Relaxed structures from a DFT study of interstitial H in amorphous In-Ga-Sn-Zn oxide (In:Ga:Sn:Zn = 2:1:1:2)

They can include metastable forms and reference structures, such as a clean host or a free molecule. Learned potentials proposed many of the starting structures, and made any amorphous part.

A periodic cell (Ga10HIn20O85Sn10Zn20, charge +1), relaxed in r2SCAN:
146
Lattice="12.2113 0 0 0 12.2113 0 0 0 12.2113" pbc="T T T"
O 0.604 10.944 0.019
O 10.125 0.349 0.068
Zn 10.611 2.467 0.11
O 1.922 8.12 0.146
O 4.777 8.218 0.175
Sn 6.119 9.706 0.267
Zn 8.22 0.274 0.528
O 4.927 2.2 0.544
O 1.465 5.484 0.605
In 5.871 6.404 0.574
Sn 1.418 0.469 0.8
Zn 6.794 3.114 0.799
O 7.764 10.727 1.074
In 10.873 10.806 1.095
O 5.109 11.302 1.112
O 8.324 2.056 1.34
Ga 2.585 6.856 1.402
Zn 1.651 9.667 1.415
O 11.566 3.411 1.533
In 9.068 5.396 1.504
O 9.057 7.587 1.535
O 11.945 9.005 1.645
O 6.852 4.853 1.771
O 6.564 8.463 1.888
O 1.973 2.031 1.958
Ga 0.214 5.016 2.007
O 4.264 6.283 1.979
O 2.281 11.356 2.229
O 12.111 0.184 2.328
In 3.932 2.26 2.47
O 10.941 5.972 2.488
O 2.823 8.54 2.66
Zn 4.106 11.232 2.797
O 1.499 6.218 2.876
In 10.595 8.097 2.946
In 7.414 10.167 3.018
O 9.786 10.316 2.997
In 12.172 2.23 3.127
In 4.905 7.962 3.116
Sn 8.513 2.22 3.311
O 9.061 4.155 3.381
O 6.562 2.617 3.644
O 4.038 3.949 3.632
O 4.58 0.718 3.686
O 5.25 9.951 3.686
O 7.84 0.132 3.758
In 6.023 4.7 3.831
Ga 1.71 7.795 3.9
O 10.235 1.442 3.954
O 0.273 4.233 3.972
In 1.164 11.797 4.133
O 6.256 6.749 4.292
In 2.334 4.846 4.372
O 9.531 7.049 4.425
O 0.092 8.378 4.411
Sn 9.813 11.703 4.461
In 10.555 5.174 4.61
O 1.21 1.662 4.724
Sn 6.118 1.05 4.945
Ga 7.854 7.493 4.926
O 7.699 9.298 4.864
O 2.873 6.844 4.958
O 2.68 10.784 5.075
O 11.605 11.315 5.231
Zn 4.607 10.269 5.444
H 9.037 3.362 5.836
O 7.886 1.77 5.908
O 6.079 4.433 5.974
O 5.954 11.563 6.038
O 9.597 4.051 6.229
O 2.403 3.973 6.313
O 9.03 11.261 6.262
O 11.333 6.135 6.44
In 12.123 8.218 6.439
O 5.197 1.979 6.605
Zn 7.406 10.136 6.577
Sn 1.405 2.194 6.673
O 7.895 7.093 6.731
Zn 3.3 7.466 6.698
O 1.35 0.212 6.931
O 3.811 9.277 6.918
Ga 2.423 10.744 6.925
Zn 4.298 3.898 6.978
Zn 6.344 6.053 6.974
Zn 6.924 3.101 7.063
Ga 8.618 0.583 7.195
Zn 0.68 5.213 7.277
O 4.424 6.116 7.373
O 0.86 9.847 7.387
In 11.66 11.524 7.42
O 10.343 1.104 7.523
O 1.428 7.038 7.534
O 0.024 3.415 7.553
O 10.53 8.63 7.632
Zn 5.363 0.369 7.724
In 9.643 6.739 7.761
In 10.174 3.144 8.116
O 3.759 11.536 8.139
O 6.731 9.731 8.306
O 7.272 0.333 8.456
O 2.179 2.235 8.578
O 8.026 3.11 8.658
Zn 4.635 9.711 8.727
O 4.638 4.05 8.943
O 6.748 6.051 9.023
Ga 1.565 7.906 9.149
O 10.39 11 9.106
O 9.854 5.128 9.152
Zn 7.045 8.067 9.341
Sn 4.663 6.049 9.38
In 2.707 0.46 9.492
Ga 10.506 9.187 9.483
O 0.689 11.972 9.476
O 4.982 7.983 9.629
O 9.155 7.846 9.653
O 2.581 9.383 9.662
Zn 7.073 10.973 9.807
Zn 7.184 1.769 9.85
O 4.746 1.407 10
O 10.816 2.367 10.011
In 0.73 2.76 9.998
O 2.613 6.514 9.999
O 0.05 8.551 10.013
O 0.283 4.817 10.226
In 7.919 4.765 10.198
In 11.084 0.279 10.431
Zn 1.056 10.319 10.449
O 5.24 10.678 10.716
Sn 4.557 3.298 10.814
Ga 10.799 5.212 10.801
O 2.569 3.488 11.019
O 6.646 3.316 11.058
Ga 1.904 5.204 11.096
Zn 3.511 8.456 11.063
O 7.444 9.119 11.084
O 7.034 0.377 11.209
O 4.703 5.314 11.335
O 2.934 0.24 11.609
O 10.329 9.502 11.571
Sn 4.987 0.259 11.71
O 0.306 1.546 11.704
O 7.75 6.285 11.757
O 10.754 6.74 11.756
Sn 9.01 7.962 11.771
O 9.589 4.215 11.86
Zn 12.11 8.092 12.045

A periodic cell (Ga10HIn20O85Sn10Zn20, charge +1), relaxed in HSE06:
146
Lattice="12.2113 0 0 0 12.2113 0 0 0 12.2113" pbc="T T T"
O 10.144 0.339 0.063
Zn 10.628 2.465 0.128
O 0.611 10.939 0.06
O 1.952 8.133 0.18
O 4.827 8.246 0.196
Sn 6.149 9.741 0.27
Zn 8.232 0.287 0.491
O 4.935 2.223 0.529
In 5.89 6.401 0.535
O 1.419 5.527 0.567
Sn 1.429 0.45 0.828
Zn 6.807 3.135 0.773
O 7.758 10.766 1.085
In 10.882 10.802 1.099
O 5.114 11.324 1.098
O 8.32 2.06 1.331
Ga 2.588 6.83 1.406
O 11.615 3.388 1.543
In 9.087 5.386 1.512
O 9.069 7.548 1.501
Zn 1.65 9.639 1.479
O 11.93 8.994 1.657
O 6.868 4.87 1.76
O 4.291 6.304 1.935
O 6.611 8.515 1.888
O 1.997 1.99 1.988
Ga 0.218 5 2.002
O 12.122 0.183 2.345
O 2.281 11.334 2.253
In 3.949 2.276 2.447
O 10.961 5.968 2.479
O 2.797 8.463 2.734
Zn 4.123 11.277 2.789
O 1.545 6.113 2.862
In 10.572 8.076 2.933
In 4.931 7.995 3.028
In 7.409 10.202 3.024
O 9.789 10.33 2.994
In 12.16 2.223 3.152
Sn 8.515 2.221 3.287
O 9.11 4.129 3.341
O 4.032 3.972 3.579
O 4.629 0.757 3.658
O 6.598 2.645 3.672
O 5.232 9.954 3.667
O 7.837 0.137 3.754
In 5.999 4.714 3.816
O 10.217 1.427 3.933
Ga 1.648 7.673 3.911
O 0.238 4.218 4.011
In 1.154 11.811 4.139
O 6.217 6.761 4.259
In 2.302 4.745 4.414
O 9.473 7 4.351
O 0.048 8.311 4.414
Sn 9.816 11.704 4.455
In 10.536 5.164 4.617
O 1.148 1.647 4.758
O 7.694 9.294 4.844
Sn 6.15 1.052 4.933
Ga 7.825 7.489 4.893
O 2.641 6.715 5.09
O 2.691 10.883 5.1
O 11.599 11.32 5.231
Zn 4.58 10.281 5.422
H 9.167 3.214 5.804
O 7.922 1.745 5.891
O 6.083 4.451 5.961
O 5.955 11.559 6.004
O 9.617 3.972 6.202
O 9.029 11.264 6.244
O 2.512 3.812 6.278
In 12.107 8.231 6.445
O 11.243 6.171 6.453
O 5.267 1.968 6.592
Zn 7.401 10.138 6.56
Sn 1.389 2.194 6.699
O 7.891 7.086 6.695
Zn 3.244 7.455 6.712
O 3.771 9.274 6.895
Ga 2.412 10.766 6.931
O 1.329 0.23 6.977
Zn 7.012 3.13 6.991
Zn 4.348 3.833 6.981
Zn 6.322 6.076 6.963
Ga 8.629 0.576 7.194
Zn 0.535 5.276 7.378
O 4.418 6.153 7.386
O 0.851 9.862 7.363
In 11.659 11.527 7.422
O 10.346 1.101 7.535
O 0.019 3.449 7.5
O 1.35 7.051 7.596
Zn 5.372 0.348 7.686
O 10.54 8.651 7.656
In 9.606 6.791 7.777
In 10.194 3.139 8.124
O 3.756 11.543 8.142
O 6.706 9.731 8.292
O 7.277 0.33 8.446
O 2.121 2.225 8.625
O 8.048 3.118 8.644
Zn 4.614 9.686 8.699
O 4.624 4.065 8.947
O 6.74 6.066 9.006
O 9.845 5.143 9.146
O 10.418 11.017 9.119
Ga 1.562 7.925 9.187
Sn 4.662 6.056 9.37
Zn 7.025 8.088 9.369
In 2.711 0.461 9.5
Ga 10.519 9.208 9.505
O 0.712 11.964 9.519
O 9.151 7.876 9.648
O 4.976 7.982 9.65
O 2.594 9.385 9.682
Zn 7.172 1.783 9.823
Zn 7.049 10.985 9.79
O 4.728 1.429 10.015
O 10.854 2.364 10.009
O 2.619 6.53 10.006
O 0.059 8.582 10.045
In 0.752 2.755 10.078
O 0.28 4.812 10.2
In 7.909 4.779 10.162
In 11.11 0.285 10.438
Zn 1.08 10.327 10.492
O 5.257 10.695 10.731
Sn 4.561 3.314 10.81
Ga 10.795 5.215 10.79
O 6.647 3.339 11.03
O 2.584 3.521 11.044
Ga 1.893 5.223 11.078
Zn 3.537 8.46 11.091
O 7.458 9.127 11.099
O 7.019 0.408 11.199
O 4.723 5.325 11.313
O 2.938 0.249 11.621
O 10.315 9.506 11.584
Sn 4.988 0.275 11.706
O 0.318 1.534 11.741
O 7.748 6.291 11.711
O 10.76 6.758 11.709
Sn 9.017 7.954 11.756
O 9.621 4.224 11.88
Zn 12.119 8.091 12.065

A periodic cell (Ga10In20O85Sn10Zn20), relaxed in r2SCAN:
145
Lattice="12.2113 0 0 0 12.2113 0 0 0 12.2113" pbc="T T T"
O 0.601 10.908 0.018
O 10.113 0.334 0.066
Zn 10.609 2.435 0.121
O 1.911 8.081 0.149
O 4.781 8.222 0.182
Sn 6.13 9.709 0.259
Zn 8.205 0.297 0.533
O 4.941 2.198 0.527
In 5.875 6.401 0.562
O 1.498 5.421 0.661
Sn 1.413 0.432 0.801
Zn 6.825 3.104 0.786
O 7.766 10.743 1.068
In 10.857 10.778 1.117
O 5.117 11.307 1.097
O 8.32 2.049 1.4
Ga 2.575 6.836 1.424
Zn 1.642 9.637 1.41
O 11.548 3.39 1.542
In 9.067 5.376 1.512
O 9.052 7.564 1.557
O 11.955 8.98 1.683
O 6.854 4.849 1.765
O 1.96 2.003 1.946
O 6.57 8.486 1.893
Ga 0.2 4.99 2.044
O 4.273 6.283 1.983
O 2.271 11.326 2.227
O 12.099 0.153 2.335
In 3.916 2.276 2.436
O 10.913 5.932 2.54
O 2.833 8.531 2.657
Zn 4.103 11.226 2.77
O 1.469 6.241 2.898
In 10.591 8.072 2.978
In 7.404 10.206 3.02
O 9.788 10.284 3.013
In 12.169 2.201 3.132
In 4.91 7.976 3.105
Sn 8.467 2.181 3.398
O 9.005 4.131 3.447
O 4.531 0.719 3.641
O 6.493 2.609 3.621
O 4.02 3.958 3.614
O 7.887 0.112 3.737
O 5.237 9.965 3.688
In 6.01 4.713 3.801
O 0.29 4.193 3.946
Ga 1.705 7.819 3.907
O 10.241 1.453 3.991
In 1.158 11.77 4.134
O 6.246 6.759 4.292
In 2.326 4.856 4.378
O 0.109 8.463 4.41
O 9.526 7.05 4.49
Sn 9.805 11.7 4.458
In 10.504 5.112 4.646
O 1.236 1.633 4.721
Ga 7.838 7.522 4.945
O 7.675 9.324 4.863
Sn 5.947 1.155 5.004
O 2.858 6.854 4.968
O 2.655 10.752 5.092
O 11.594 11.329 5.237
Zn 4.593 10.301 5.446
O 7.787 1.786 5.851
O 6.117 4.404 5.95
O 5.923 11.612 6.031
O 2.424 3.991 6.325
O 11.545 6.092 6.271
O 9.008 11.289 6.268
In 12.169 8.179 6.434
O 4.807 1.895 6.516
O 9.431 4.457 6.498
Zn 7.376 10.177 6.569
Sn 1.476 2.175 6.667
Zn 7.668 3.575 6.707
Zn 3.308 7.465 6.709
O 7.841 7.151 6.757
Zn 6.305 6.081 6.941
O 3.817 9.277 6.92
Ga 2.403 10.72 6.946
O 1.351 0.201 6.952
Zn 4.42 3.79 6.997
Ga 8.546 0.635 7.152
Zn 0.816 5.161 7.173
O 4.424 6.101 7.367
O 0.817 9.848 7.389
In 11.636 11.552 7.406
O 10.283 1.117 7.507
O 0.04 3.385 7.482
In 9.669 6.463 7.532
O 1.471 7.028 7.563
O 10.513 8.395 7.591
Zn 5.3 0.435 7.737
In 10.228 3.163 8.118
O 3.74 11.504 8.165
O 6.733 9.734 8.303
O 7.214 0.352 8.421
O 2.169 2.218 8.605
O 8.088 3.126 8.636
Zn 4.65 9.698 8.728
O 4.597 4.048 8.957
O 6.745 6.026 9.013
O 10.407 10.904 9.076
O 9.909 5.134 9.209
Ga 1.561 7.842 9.196
Zn 7.109 8.046 9.292
Sn 4.674 6.037 9.378
Ga 10.49 9.064 9.369
In 2.686 0.432 9.506
O 0.665 11.951 9.484
O 4.991 7.971 9.629
O 9.146 7.807 9.691
O 2.554 9.346 9.679
Zn 7.188 1.803 9.781
Zn 7.066 10.986 9.791
O 4.738 1.398 9.979
O 10.835 2.313 10.001
In 0.734 2.723 10.038
O 2.619 6.475 10.038
O 0.021 8.503 10.005
In 7.951 4.764 10.178
O 0.297 4.77 10.296
In 11.053 0.221 10.428
Zn 1.006 10.278 10.43
O 5.244 10.677 10.707
Sn 4.571 3.288 10.814
Ga 10.816 5.208 10.846
O 6.661 3.313 11.041
O 2.585 3.445 11.059
Ga 1.923 5.161 11.143
Zn 3.514 8.437 11.069
O 7.444 9.117 11.083
O 7.047 0.399 11.179
O 4.709 5.303 11.343
O 2.941 0.227 11.615
O 10.348 9.484 11.641
Sn 5.001 0.26 11.69
O 0.294 1.505 11.723
O 7.754 6.27 11.762
O 10.761 6.715 11.825
Sn 9.012 7.959 11.779
O 9.592 4.189 11.882
Zn 12.076 8.113 12.063

A periodic cell (Ga10In20O85Sn10Zn20), relaxed in HSE06:
145
Lattice="12.2113 0 0 0 12.2113 0 0 0 12.2113" pbc="T T T"
O 0.618 10.9 0.048
O 10.133 0.325 0.055
Zn 10.628 2.439 0.108
O 1.929 8.085 0.179
O 4.82 8.237 0.201
Sn 6.145 9.737 0.266
Zn 8.221 0.305 0.497
O 4.941 2.215 0.518
In 5.888 6.395 0.534
O 1.493 5.428 0.643
Sn 1.429 0.415 0.814
Zn 6.828 3.122 0.767
O 7.735 10.788 1.091
In 10.877 10.786 1.137
O 5.096 11.315 1.077
O 8.31 2.053 1.385
Ga 2.583 6.817 1.427
O 11.583 3.371 1.535
In 9.081 5.378 1.51
O 9.061 7.54 1.542
Zn 1.652 9.619 1.46
O 11.958 8.983 1.717
O 6.864 4.862 1.76
O 6.605 8.532 1.894
O 1.982 1.969 1.963
Ga 0.206 4.976 2.03
O 4.296 6.297 1.957
O 2.273 11.318 2.25
O 12.115 0.154 2.341
In 3.928 2.284 2.419
O 10.933 5.931 2.523
O 2.827 8.481 2.713
Zn 4.118 11.263 2.767
O 1.496 6.18 2.884
In 4.938 8.001 3.039
In 10.581 8.061 2.97
In 7.399 10.231 3.031
O 9.783 10.313 3.014
In 12.166 2.193 3.132
Sn 8.478 2.192 3.361
O 9.056 4.117 3.407
O 4.594 0.752 3.612
O 4.015 3.966 3.586
O 6.537 2.643 3.656
O 5.224 9.966 3.678
O 7.874 0.135 3.753
In 5.991 4.724 3.797
O 0.277 4.176 3.945
Ga 1.665 7.74 3.911
O 10.228 1.444 3.96
In 1.147 11.785 4.139
O 6.229 6.765 4.259
In 2.305 4.793 4.388
O 9.502 7.024 4.444
O 0.089 8.424 4.417
Sn 9.796 11.713 4.457
In 10.51 5.107 4.626
O 1.198 1.632 4.742
O 7.67 9.314 4.85
Ga 7.826 7.513 4.918
Sn 5.994 1.15 4.992
O 2.692 6.763 5.061
O 2.659 10.838 5.115
O 11.581 11.351 5.231
Zn 4.567 10.316 5.43
O 7.797 1.774 5.873
O 6.117 4.42 5.949
O 5.928 11.605 6.006
O 11.537 6.086 6.245
O 2.422 3.939 6.329
O 9.007 11.293 6.257
In 12.175 8.164 6.438
O 4.861 1.886 6.496
O 9.445 4.437 6.487
Zn 7.374 10.174 6.558
Sn 1.428 2.173 6.685
Zn 7.675 3.569 6.688
O 7.858 7.118 6.721
Zn 3.27 7.462 6.72
Zn 6.299 6.088 6.947
O 3.781 9.281 6.903
O 1.316 0.214 6.98
Zn 4.433 3.759 6.996
Ga 2.384 10.736 6.953
Ga 8.546 0.627 7.161
Zn 0.807 5.163 7.161
O 0.011 3.393 7.45
O 4.426 6.139 7.385
O 0.797 9.856 7.36
In 11.624 11.549 7.397
O 10.275 1.105 7.534
In 9.676 6.427 7.485
O 1.431 7.029 7.606
O 10.524 8.345 7.594
Zn 5.298 0.407 7.701
In 10.227 3.152 8.13
O 3.723 11.51 8.169
O 6.715 9.724 8.294
O 7.209 0.345 8.422
O 2.118 2.21 8.623
O 8.1 3.136 8.639
Zn 4.631 9.674 8.71
O 4.585 4.062 8.955
O 6.739 6.037 9.011
O 10.442 10.888 9.08
O 9.899 5.146 9.201
Ga 1.556 7.838 9.23
Zn 7.109 8.06 9.323
Ga 10.507 9.046 9.345
Sn 4.675 6.044 9.376
In 2.688 0.442 9.512
O 0.687 11.942 9.516
O 9.147 7.844 9.716
O 4.988 7.968 9.652
O 2.559 9.332 9.694
Zn 7.178 1.812 9.768
Zn 7.042 10.987 9.781
O 4.723 1.416 9.992
O 10.857 2.297 10.007
O 2.622 6.474 10.049
O 0.022 8.517 10.022
In 0.741 2.716 10.088
In 7.946 4.781 10.164
O 0.288 4.754 10.305
In 11.076 0.209 10.431
Zn 1.023 10.277 10.454
O 5.253 10.692 10.717
Sn 4.573 3.3 10.806
Ga 10.81 5.227 10.836
O 6.656 3.336 11.022
O 2.598 3.459 11.058
Ga 1.916 5.162 11.134
Zn 3.53 8.432 11.094
O 7.455 9.139 11.107
O 7.028 0.423 11.177
O 4.723 5.307 11.327
O 2.946 0.238 11.617
Sn 5 0.272 11.685
O 0.314 1.489 11.741
O 7.752 6.287 11.738
O 10.35 9.493 11.705
O 10.765 6.734 11.803
Sn 9.021 7.973 11.783
O 9.606 4.209 11.887
Zn 12.067 8.137 12.088

A periodic cell (Ga10HIn20O85Sn10Zn20, charge -1), relaxed in r2SCAN:
146
Lattice="12.2113 0 0 0 12.2113 0 0 0 12.2113" pbc="T T T"
Zn 10.686 2.427 0.042
O 1.888 8.107 0.142
O 4.769 8.215 0.127
O 0.591 10.906 0.054
Sn 6.085 9.729 0.248
Zn 8.192 0.314 0.466
O 4.886 2.235 0.562
O 1.46 5.456 0.627
In 5.864 6.4 0.555
Zn 6.769 3.103 0.725
Sn 1.36 0.458 0.811
O 7.697 10.795 1.075
In 10.847 10.833 1.072
O 5.006 11.263 1.085
O 8.274 2.06 1.351
Ga 2.566 6.863 1.385
Zn 1.625 9.677 1.391
In 9.089 5.383 1.455
O 11.465 3.431 1.562
O 9.031 7.572 1.563
O 11.934 9.01 1.693
O 6.834 4.828 1.755
O 6.545 8.502 1.871
O 1.951 2.006 2.001
Ga 0.2 5.008 2.017
O 4.253 6.304 1.963
O 12.043 0.189 2.316
O 2.234 11.363 2.274
In 3.908 2.272 2.479
O 10.931 5.978 2.524
O 2.839 8.573 2.626
Zn 4.078 11.243 2.801
O 1.488 6.267 2.877
In 10.573 8.105 2.972
In 7.396 10.219 3.015
O 9.747 10.346 3.013
In 12.174 2.223 3.112
In 4.898 7.984 3.095
Sn 8.512 2.217 3.301
O 9.04 4.164 3.371
O 4.67 0.723 3.604
O 4.056 3.981 3.616
O 5.243 9.969 3.686
O 7.858 0.169 3.81
O 6.626 2.649 3.809
In 6.047 4.715 3.82
O 0.331 4.208 3.896
Ga 1.714 7.855 3.871
O 10.226 1.483 4.011
In 1.156 11.772 4.142
O 6.254 6.771 4.267
In 2.352 4.893 4.357
O 0.116 8.486 4.388
O 9.528 7.067 4.501
Sn 9.784 11.73 4.495
In 10.537 5.116 4.576
O 1.194 1.63 4.732
O 2.872 6.905 4.95
Ga 7.83 7.544 4.941
O 7.669 9.35 4.872
Sn 6.041 1.112 5.058
O 2.674 10.727 5.071
O 11.594 11.319 5.212
Zn 4.619 10.289 5.446
O 6.145 4.414 5.981
O 5.888 11.603 6.108
O 7.749 1.635 6.192
O 11.598 6.048 6.187
O 2.423 4.009 6.297
O 9.035 11.277 6.314
O 4.67 1.921 6.369
O 9.431 4.414 6.422
In 12.202 8.132 6.395
Zn 7.368 10.221 6.579
Sn 1.482 2.177 6.664
Zn 7.653 3.51 6.739
O 7.828 7.159 6.749
Zn 3.323 7.493 6.704
O 1.425 0.179 6.925
O 3.871 9.289 6.944
Ga 2.451 10.692 6.934
Zn 4.413 3.804 6.973
Zn 6.31 6.076 6.977
Zn 0.859 5.165 7.164
Ga 8.741 0.56 7.369
O 0.052 3.416 7.441
O 4.42 6.115 7.354
In 9.664 6.375 7.404
O 0.875 9.791 7.358
In 11.753 11.52 7.37
O 10.508 1.123 7.468
O 10.523 8.258 7.518
O 1.486 7.034 7.564
Zn 5.061 0.585 7.724
In 10.26 3.189 8.086
O 3.676 11.51 8.2
O 6.778 9.839 8.347
H 6.421 0.813 8.48
O 2.137 2.202 8.598
O 8.126 3.15 8.649
Zn 4.724 9.808 8.758
O 4.571 4.075 8.935
O 10.577 10.7 8.926
O 6.724 6.059 9.031
O 8.523 0.214 9.195
O 9.901 5.166 9.153
Ga 1.557 7.906 9.183
Zn 7.092 8.091 9.29
Ga 10.498 8.922 9.263
Sn 4.647 6.071 9.374
In 2.564 0.389 9.548
O 0.494 12.086 9.527
O 4.957 8.021 9.578
Zn 7.196 1.741 9.722
O 9.106 7.807 9.705
O 2.447 9.444 9.724
Zn 7.202 11.036 9.879
O 10.813 2.37 9.994
O 2.603 6.52 10.027
O 12.195 8.449 10.002
In 10.547 0.254 10.081
O 4.497 1.42 10.069
In 0.711 2.677 10.059
O 0.267 4.765 10.25
In 7.938 4.761 10.165
Zn 0.787 10.354 10.404
O 5.255 10.704 10.691
Sn 4.527 3.309 10.796
Ga 10.797 5.234 10.797
O 6.618 3.31 10.988
O 2.55 3.499 11.036
Zn 3.481 8.534 11.048
Ga 1.87 5.195 11.099
O 7.438 9.161 11.094
O 6.886 0.503 11.274
O 4.7 5.325 11.326
O 2.856 0.145 11.656
Sn 4.905 0.273 11.712
O 10.329 9.498 11.678
O 0.316 1.65 11.823
O 9.579 4.203 11.831
O 7.746 6.282 11.767
O 10.736 6.716 11.825
Sn 8.997 7.986 11.783
O 10.08 0.341 12.142
Zn 12.05 8.129 12.077

A periodic cell (Ga10HIn20O85Sn10Zn20, charge -1), relaxed in HSE06:
146
Lattice="12.2113 0 0 0 12.2113 0 0 0 12.2113" pbc="T T T"
Zn 10.696 2.419 0.046
O 0.609 10.897 0.084
O 1.906 8.107 0.174
O 4.806 8.239 0.155
Sn 6.108 9.761 0.246
Zn 8.201 0.329 0.438
O 4.882 2.251 0.547
In 5.876 6.394 0.526
O 1.455 5.459 0.613
Zn 6.771 3.117 0.709
Sn 1.379 0.441 0.82
O 4.986 11.275 1.049
O 7.668 10.845 1.093
In 10.865 10.839 1.085
O 8.266 2.067 1.349
Ga 2.573 6.838 1.391
Zn 1.633 9.657 1.441
In 9.098 5.38 1.457
O 9.044 7.543 1.547
O 11.5 3.411 1.561
O 11.934 9.011 1.719
O 6.837 4.837 1.756
O 4.278 6.318 1.937
O 6.591 8.551 1.869
O 1.972 1.969 2.022
Ga 0.207 4.992 2.008
O 12.061 0.187 2.322
O 2.243 11.354 2.287
In 3.921 2.284 2.456
O 10.951 5.971 2.512
O 2.833 8.521 2.688
Zn 4.105 11.288 2.787
O 1.517 6.201 2.865
In 4.931 8.016 3.018
In 10.569 8.086 2.959
In 7.402 10.242 3.021
O 9.742 10.376 3.008
In 12.177 2.213 3.113
Sn 8.523 2.229 3.28
O 9.087 4.153 3.338
O 4.726 0.764 3.575
O 4.047 3.985 3.597
O 5.237 9.978 3.666
O 7.859 0.192 3.823
In 6.025 4.727 3.817
O 6.677 2.683 3.853
O 0.317 4.191 3.903
Ga 1.675 7.771 3.877
O 10.219 1.477 3.985
In 1.153 11.788 4.138
O 6.235 6.78 4.232
In 2.327 4.827 4.375
O 0.095 8.44 4.392
O 9.505 7.047 4.453
Sn 9.789 11.743 4.488
In 10.541 5.116 4.563
O 1.156 1.626 4.754
Ga 7.819 7.534 4.913
O 7.663 9.339 4.855
Sn 6.083 1.11 5.045
O 2.696 6.808 5.05
O 2.683 10.816 5.09
O 11.593 11.336 5.203
Zn 4.598 10.302 5.422
O 6.136 4.431 5.98
O 5.896 11.597 6.075
O 7.748 1.621 6.225
O 11.582 6.048 6.173
O 2.418 3.955 6.308
O 9.04 11.285 6.295
O 4.744 1.91 6.366
O 9.437 4.401 6.417
In 12.206 8.12 6.4
Zn 7.371 10.22 6.562
Sn 1.415 2.178 6.685
Zn 7.657 3.508 6.714
O 7.846 7.124 6.71
Zn 3.285 7.492 6.717
O 3.843 9.292 6.92
Ga 2.438 10.707 6.934
O 1.4 0.198 6.962
Zn 4.421 3.775 6.974
Zn 6.304 6.086 6.984
Zn 0.85 5.172 7.153
O 0.863 9.8 7.325
Ga 8.765 0.555 7.368
O 0.013 3.434 7.404
O 4.42 6.154 7.375
In 9.669 6.354 7.379
In 11.747 11.512 7.362
O 10.523 1.124 7.467
O 10.535 8.224 7.527
O 1.446 7.037 7.608
Zn 5.08 0.541 7.687
In 10.253 3.184 8.099
O 3.657 11.509 8.203
O 6.762 9.828 8.33
H 6.405 0.662 8.556
O 2.072 2.207 8.617
O 8.124 3.162 8.649
Zn 4.7 9.785 8.743
O 4.558 4.092 8.934
O 10.578 10.699 8.914
O 6.716 6.076 9.033
O 8.543 0.228 9.192
O 9.888 5.172 9.152
Ga 1.551 7.902 9.218
Zn 7.09 8.114 9.331
Ga 10.507 8.92 9.251
Sn 4.648 6.08 9.374
In 2.558 0.407 9.536
O 4.949 8.02 9.608
O 0.499 12.072 9.554
Zn 7.203 1.755 9.713
O 9.112 7.836 9.722
O 2.457 9.428 9.741
Zn 7.15 11.089 9.818
O 10.826 2.355 9.995
O 2.604 6.52 10.041
O 12.195 8.475 10.018
In 10.561 0.243 10.079
O 4.487 1.442 10.065
In 0.709 2.673 10.111
In 7.929 4.779 10.152
O 0.257 4.751 10.262
Zn 0.815 10.358 10.429
O 5.279 10.723 10.687
Sn 4.527 3.321 10.787
Ga 10.789 5.242 10.794
O 6.61 3.338 10.973
O 2.562 3.511 11.039
Ga 1.863 5.193 11.092
Zn 3.493 8.516 11.078
O 7.448 9.154 11.122
O 6.874 0.541 11.271
O 4.709 5.333 11.311
O 2.857 0.164 11.641
Sn 4.903 0.287 11.691
O 10.326 9.502 11.729
O 9.591 4.216 11.844
O 7.748 6.285 11.75
O 10.741 6.731 11.802
Sn 9.006 7.988 11.784
O 0.332 1.639 11.85
O 10.094 0.332 12.134
Zn 12.043 8.15 12.095
